Relaxed structures from a DFT study of acetic acid adsorbed on α-cristobalite SiO2(101) with 2.4 OSiMe3 and 2.4 OH per nm²

They can include metastable forms and reference structures, such as a clean host or a free molecule. Learned potentials proposed many of the starting structures, and made any amorphous part.

A slab (C14H52O66Si36), relaxed in r2SCAN+rVV10 with the first 40 atoms held:
168
Lattice="12.8567 0 0 -2.0524 12.6918 0 0 0 33" pbc="T T F"
H 7.08 2.814 5
H 3.353 5.987 5
H -0.375 9.16 5
H 8.755 12.333 5
H 1.73 0.184 5.474
H 10.859 3.357 5.474
H 7.132 6.53 5.474
H 3.405 9.703 5.474
O 5.86 1.102 6.332
O 2.133 4.275 6.332
O 11.262 7.448 6.332
O 7.535 10.621 6.332
Si 6.589 2.542 6.355
Si 2.862 5.715 6.355
Si -0.866 8.888 6.355
Si 8.264 12.061 6.355
Si 2.254 0.294 6.843
O 9.267 0.518 6.773
Si 11.383 3.467 6.843
O 5.539 3.691 6.773
Si 7.656 6.64 6.843
O 1.812 6.864 6.773
Si 3.929 9.813 6.843
O 10.941 10.037 6.773
O 0 2.816 6.898
O 9.129 5.989 6.898
O 5.402 9.162 6.898
O 1.675 12.335 6.898
Si 5.232 0.017 7.345
O 2.383 1.84 7.29
Si 1.505 3.19 7.345
O 11.512 5.013 7.29
Si 10.634 6.363 7.345
O 7.785 8.186 7.29
Si 6.907 9.536 7.345
O 4.058 11.358 7.29
O 7.806 2.577 7.414
O 4.078 5.75 7.414
O 0.351 8.923 7.414
O 9.48 12.096 7.414
Si 9.102 1.72 7.838
Si 1.65 8.072 7.827
Si 10.775 11.239 7.845
O 10.41 2.669 7.866
Si 5.376 4.889 7.856
O 6.68 5.845 7.865
O 2.958 9.017 7.866
O -0.772 12.186 7.866
O 5.298 0.649 8.833
O 6.947 10.14 8.845
O 1.555 3.79 8.853
O 10.665 6.95 8.858
O 8.869 1.108 9.308
O 1.417 7.479 9.298
O 10.544 10.655 9.33
O 5.184 4.312 9.354
O 0.33 1.918 10.199
O 2.058 11.437 10.153
Si 4.788 0.207 10.297
Si 1.046 3.363 10.328
O 9.446 5.113 10.274
Si 10.172 6.555 10.35
O 5.851 8.254 10.303
Si 6.494 9.74 10.341
O 11.011 0.528 10.743
O 3.59 6.954 10.706
O -0.145 10.099 10.711
Si 9.534 1.179 10.773
O 3.68 1.252 10.826
Si 2.097 7.557 10.75
Si -1.633 10.715 10.794
O 7.278 3.75 10.892
Si 5.777 4.336 10.861
O -0.036 4.437 10.867
O 9.12 7.657 10.887
O 5.378 10.785 10.861
Si 1.348 10.445 11.22
Si 12.496 0.905 11.26
O 9.662 2.703 11.29
Si 8.8 4.076 11.346
Si 5.057 7.269 11.312
O 2.191 9.07 11.314
O -1.54 12.239 11.343
O 5.998 0.209 11.365
O 2.252 3.338 11.401
O 11.41 6.548 11.394
O 7.743 9.815 11.358
O 5.819 5.851 11.453
O 1.18 6.667 11.715
O 8.6 0.329 11.771
O 4.837 3.436 11.816
Si -0.129 5.728 11.837
O 10.342 9.833 11.81
Si 5.244 12.069 11.842
Si 3.537 2.475 11.88
Si 9.002 8.936 11.87
O 12.478 1.554 12.747
O 1.358 11.094 12.703
O 8.942 4.632 12.849
O 4.975 7.903 12.809
H 1.055 12.002 12.801
H 12.049 2.408 12.862
H 4.644 8.804 12.896
H 8.291 5.238 13.247
H 2.943 5.664 13.247
O 3.338 1.866 13.349
O -0.165 5.305 13.393
O 8.77 8.519 13.396
O 5.084 11.576 13.364
H 5.558 5.231 13.722
H 8.097 12.529 13.917
H 2.598 4.155 14.091
H 0.066 8.177 14.08
C 2.585 5.24 14.186
H 1.818 8.122 14.159
H 7.953 10.789 14.18
O 6.131 4.726 14.315
H 10.636 6.189 14.254
H 7.865 1.726 14.409
O 7.551 6.484 14.4
Si 0.878 5.863 14.581
C 0.906 7.737 14.623
C 7.694 11.767 14.588
H 2.768 12.339 14.691
Si 8.693 7.622 14.754
Si 5.855 11.974 14.789
H 0.849 0.661 14.879
Si 3.18 1.508 14.965
H 3.287 5.513 14.974
H 0.877 2.401 15.104
C 10.308 6.807 15.09
H 1.185 11.703 15.093
C 7.538 1.058 15.211
C 6.733 5.625 15.209
H 5.123 7.042 15.217
H 11.079 7.552 15.298
C 1.875 12.523 15.29
H 6.476 1.24 15.381
C 1.372 1.472 15.387
H 4.902 3.224 15.495
H 8.335 4.244 15.567
H 0.869 8.114 15.648
H 8.2 11.873 15.551
H 5.225 9.763 15.698
C 5.691 6.455 15.939
C 4.06 2.771 16.02
H 10.226 6.16 15.966
C 5.147 10.796 16.048
H 8.075 1.352 16.118
H -0.119 4.154 16.086
C 7.585 4.787 16.142
H 7.292 9.209 16.08
C 0.297 5.155 16.207
C 8.252 8.708 16.189
H 4.088 11.002 16.217
H 3.386 3.574 16.324
H 9.02 9.478 16.29
H 2.157 12.471 16.345
H 1.25 1.34 16.466
H 5.018 5.789 16.481
H 6.954 4.069 16.667
H -0.467 5.779 16.67
H 6.157 7.132 16.654
H 4.431 2.29 16.928
H 1.136 5.085 16.904
H 8.08 5.42 16.88
H 5.663 10.866 17.009
H 8.24 8.137 17.121

A slab (C14H52O66Si36), relaxed in r2SCAN+rVV10 with the first 40 atoms held:
168
Lattice="12.8567 0 0 -2.0524 12.6918 0 0 0 33" pbc="T T F"
H 7.08 2.814 5
H 3.353 5.987 5
H -0.375 9.16 5
H 8.755 12.333 5
H 1.73 0.184 5.474
H 10.859 3.357 5.474
H 7.132 6.53 5.474
H 3.405 9.703 5.474
O 5.86 1.102 6.332
O 2.133 4.275 6.332
O 11.262 7.448 6.332
O 7.535 10.621 6.332
Si 6.589 2.542 6.355
Si 2.862 5.715 6.355
Si -0.866 8.888 6.355
Si 8.264 12.061 6.355
Si 2.254 0.294 6.843
O 9.267 0.518 6.773
Si 11.383 3.467 6.843
O 5.539 3.691 6.773
Si 7.656 6.64 6.843
O 1.812 6.864 6.773
Si 3.929 9.813 6.843
O 10.941 10.037 6.773
O 0 2.816 6.898
O 9.129 5.989 6.898
O 5.402 9.162 6.898
O 1.675 12.335 6.898
Si 5.232 0.017 7.345
O 2.383 1.84 7.29
Si 1.505 3.19 7.345
O 11.512 5.013 7.29
Si 10.634 6.363 7.345
O 7.785 8.186 7.29
Si 6.907 9.536 7.345
O 4.058 11.358 7.29
O 7.806 2.577 7.414
O 4.078 5.75 7.414
O 0.351 8.923 7.414
O 9.48 12.096 7.414
Si 9.105 1.722 7.837
Si 5.376 4.891 7.849
Si 1.648 8.069 7.838
O 10.411 2.672 7.866
O 6.682 5.844 7.866
O 2.957 9.014 7.866
Si 10.778 11.235 7.851
O -0.774 12.19 7.865
O 5.274 0.636 8.835
O 1.528 3.815 8.844
O 10.675 6.994 8.831
O 6.932 10.142 8.851
O 8.898 1.122 9.315
O 5.179 4.3 9.338
O 1.417 7.486 9.321
O 10.587 10.632 9.337
O 0.509 1.869 10.249
O 9.628 5.053 10.231
O 2.156 11.378 10.231
Si 4.856 0.166 10.321
Si 1.136 3.355 10.343
Si 10.268 6.536 10.324
O 5.917 8.197 10.278
Si 6.532 9.691 10.352
O 3.643 6.936 10.616
O 11.113 0.587 10.674
O 7.376 3.776 10.729
Si 9.607 1.153 10.762
Si 5.858 4.315 10.806
Si 2.143 7.507 10.758
O -0.088 10.087 10.752
Si -1.597 10.658 10.81
O 3.742 1.175 10.908
O 9.165 7.547 10.925
O 0.03 4.34 10.997
O 5.417 10.686 10.971
O 6.141 0.216 11.29
Si 12.588 0.878 11.269
O 2.43 3.405 11.306
Si 8.873 4.062 11.269
O 11.567 6.579 11.278
Si 5.095 7.215 11.268
O 7.811 9.748 11.33
Si 1.405 10.404 11.29
O 9.671 2.661 11.351
O 5.889 5.817 11.42
O 2.213 9.003 11.383
O -1.527 12.171 11.383
O 8.744 0.213 11.733
O 1.312 6.552 11.747
O 5.008 3.352 11.778
O 10.385 9.737 11.802
Si 3.644 2.486 11.85
Si -0.062 5.708 11.861
Si 9.036 8.85 11.883
Si 5.333 12.042 11.853
O 12.557 1.497 12.768
O 8.897 4.676 12.77
O 4.968 7.839 12.763
H 4.483 8.668 12.843
O 1.426 11.047 12.78
H 12.245 2.399 12.889
H 8.443 5.51 12.925
H 1.072 11.935 12.896
O 3.375 1.987 13.354
O -0.282 5.382 13.42
O 8.783 8.357 13.381
H 0.033 8.459 13.435
O 5.116 11.702 13.41
H 7.422 2.147 13.52
H 11.197 8.182 13.849
H 10.29 1.998 13.931
H 5.795 1.648 13.976
H 3.85 4.935 14.23
C -0.64 8.111 14.225
C 6.83 1.69 14.317
H 6.781 6.198 14.333
H 0.91 3.609 14.437
H 5.94 9.216 14.49
H 2.281 6.798 14.551
H 5.227 3.96 14.735
Si -0.154 6.395 14.747
Si 5.389 12.679 14.721
Si 3.161 2.634 14.875
Si 8.154 8.176 14.903
H 9.637 12.601 14.917
O 7.024 12.654 14.912
H 0.817 1.954 15.042
C 10.079 2.165 14.985
C 4.183 4.19 14.957
H 8.325 5.67 15.044
H 9.178 2.77 15.068
C 1.344 2.905 15.147
C 7.54 6.427 15.088
H -0.539 8.812 15.057
H 7.104 10.386 15.12
H 6.881 2.346 15.188
C 6.762 9.353 15.189
H 10.907 2.715 15.435
C 1.602 6.492 15.351
C 9.899 0.828 15.679
H 10.59 5.513 15.714
H 1.964 5.553 15.765
C 11.214 0.096 15.88
H 3.289 0.399 15.916
H 4.144 4.655 15.945
H 3.475 11.68 15.901
H 9.904 9.559 15.956
C 3.722 1.38 16.127
C 11.622 5.625 16.052
H 7.051 6.323 16.061
H 1.663 7.249 16.138
H 4.804 1.271 16.166
H 1.164 3.283 16.157
H 10.283 7.853 16.18
C 9.472 8.576 16.157
H 6.377 9.187 16.2
C 4.513 11.904 16.156
H 11.999 4.628 16.29
H 4.997 10.969 16.436
H 8.977 11.828 16.369
H 11.884 0.692 16.5
O 9.276 1.107 16.926
H 11.62 6.205 16.977
H 4.515 12.567 17.024
H 3.382 1.68 17.122
H 9.02 8.605 17.153
H 9.293 0.295 17.444

A slab (C12H48O64Si36), relaxed in r2SCAN+rVV10 with the first 40 atoms held:
160
Lattice="12.8567 0 0 -2.0524 12.6918 0 0 0 29" pbc="T T F"
H 7.08 2.814 5
H 3.353 5.987 5
H -0.375 9.16 5
H 8.755 12.333 5
H 1.73 0.184 5.474
H 10.859 3.357 5.474
H 7.132 6.53 5.474
H 3.405 9.703 5.474
O 5.86 1.102 6.332
O 2.133 4.275 6.332
O 11.262 7.448 6.332
O 7.535 10.621 6.332
Si 6.589 2.542 6.355
Si 2.862 5.715 6.355
Si -0.866 8.888 6.355
Si 8.264 12.061 6.355
Si 2.254 0.294 6.843
O 9.267 0.518 6.773
Si 11.383 3.467 6.843
O 5.539 3.691 6.773
Si 7.656 6.64 6.843
O 1.812 6.864 6.773
Si 3.929 9.813 6.843
O 10.941 10.037 6.773
O 0 2.816 6.898
O 9.129 5.989 6.898
O 5.402 9.162 6.898
O 1.675 12.335 6.898
Si 5.232 0.017 7.345
O 2.383 1.84 7.29
Si 1.505 3.19 7.345
O 11.512 5.013 7.29
Si 10.634 6.363 7.345
O 7.785 8.186 7.29
Si 6.907 9.536 7.345
O 4.058 11.358 7.29
O 7.806 2.577 7.414
O 4.078 5.75 7.414
O 0.351 8.923 7.414
O 9.48 12.096 7.414
Si 9.104 1.723 7.834
Si 5.377 4.891 7.847
Si 1.649 8.069 7.84
O 10.411 2.671 7.866
O 6.681 5.845 7.866
O 2.957 9.015 7.865
Si 10.778 11.235 7.854
O -0.774 12.19 7.865
O 5.281 0.633 8.836
O 1.525 3.801 8.849
O 10.678 7 8.828
O 6.931 10.15 8.848
O 8.878 1.123 9.308
O 5.182 4.295 9.334
O 1.43 7.485 9.325
O 10.586 10.64 9.344
O 9.597 5.071 10.211
O 2.115 11.41 10.24
Si 4.835 0.189 10.321
O 0.483 1.888 10.295
Si 10.243 6.552 10.315
O 5.865 8.23 10.264
Si 6.502 9.714 10.344
Si 1.119 3.372 10.355
O 11.092 0.574 10.649
Si 9.597 1.165 10.748
O 7.37 3.764 10.743
O 3.626 6.932 10.683
Si 5.859 4.325 10.802
Si 2.131 7.526 10.776
O -0.114 10.096 10.791
Si -1.623 10.669 10.829
O 3.728 1.223 10.876
O 9.132 7.571 10.89
O 5.396 10.728 10.949
O 0.016 4.382 10.972
O 6.104 0.236 11.314
Si 12.546 0.883 11.289
O 9.688 2.675 11.325
O 2.405 3.431 11.329
Si 8.873 4.068 11.258
O 11.522 6.595 11.293
Si 5.098 7.228 11.278
O 7.766 9.758 11.343
Si 1.386 10.424 11.305
O 5.911 5.836 11.388
O 2.206 9.031 11.374
O -1.556 12.182 11.404
O 8.722 0.25 11.734
Si 3.632 2.513 11.846
O 4.99 3.389 11.784
O 1.267 6.599 11.764
O 10.341 9.749 11.809
Si -0.093 5.732 11.861
Si 8.996 8.854 11.873
Si 5.313 12.072 11.852
O 12.442 1.49 12.789
O 8.922 4.679 12.759
O 5.048 7.831 12.785
O 1.425 11.06 12.797
H 12.065 2.368 12.902
H 8.459 5.504 12.929
H 4.66 8.702 12.914
H 1.081 11.95 12.926
O 3.386 1.988 13.345
O -0.312 5.38 13.414
O 8.729 8.33 13.362
O 5.142 11.717 13.41
H 0.002 8.461 13.487
H 7.658 2.169 13.602
H 11.157 8.177 13.853
H 5.981 1.754 13.958
H 9.91 0.432 14.23
H 3.821 4.956 14.172
H 6.789 6.076 14.31
C -0.691 8.099 14.253
H 6.408 9.892 14.28
C 6.999 1.721 14.35
H 0.903 3.577 14.413
H 2.213 6.785 14.628
H 5.211 4.005 14.693
Si 5.484 12.671 14.742
Si -0.22 6.373 14.758
Si 3.168 2.653 14.859
C 4.164 4.227 14.911
Si 8.059 8.121 14.864
H 0.835 1.929 15.036
H 8.346 5.615 15.037
C 9.37 0.004 15.077
C 1.348 2.889 15.133
C 7.537 6.345 15.063
H -0.611 8.786 15.099
C 6.556 9.19 15.1
H 7.045 2.357 15.239
H 5.654 8.581 15.181
H 7.735 11.708 15.276
C 1.521 6.457 15.407
H 10.477 5.553 15.645
H 1.878 5.509 15.804
H 9.576 0.633 15.948
H 4.12 4.709 15.891
H 3.476 11.803 15.876
H 3.357 0.446 15.956
C 11.506 5.588 16.009
H 7.043 6.245 16.035
H 9.662 9.632 15.981
H 6.659 9.768 16.019
H 4.868 1.347 16.118
C 3.783 1.439 16.122
H 1.157 3.275 16.137
H 10.198 7.959 16.146
C 9.323 8.605 16.142
H 11.824 4.558 16.19
H 1.563 7.196 16.213
C 4.522 11.934 16.154
H 4.915 10.956 16.43
H 11.514 6.116 16.965
H 4.558 12.573 17.039
H 3.479 1.762 17.122
H 8.866 8.559 17.135
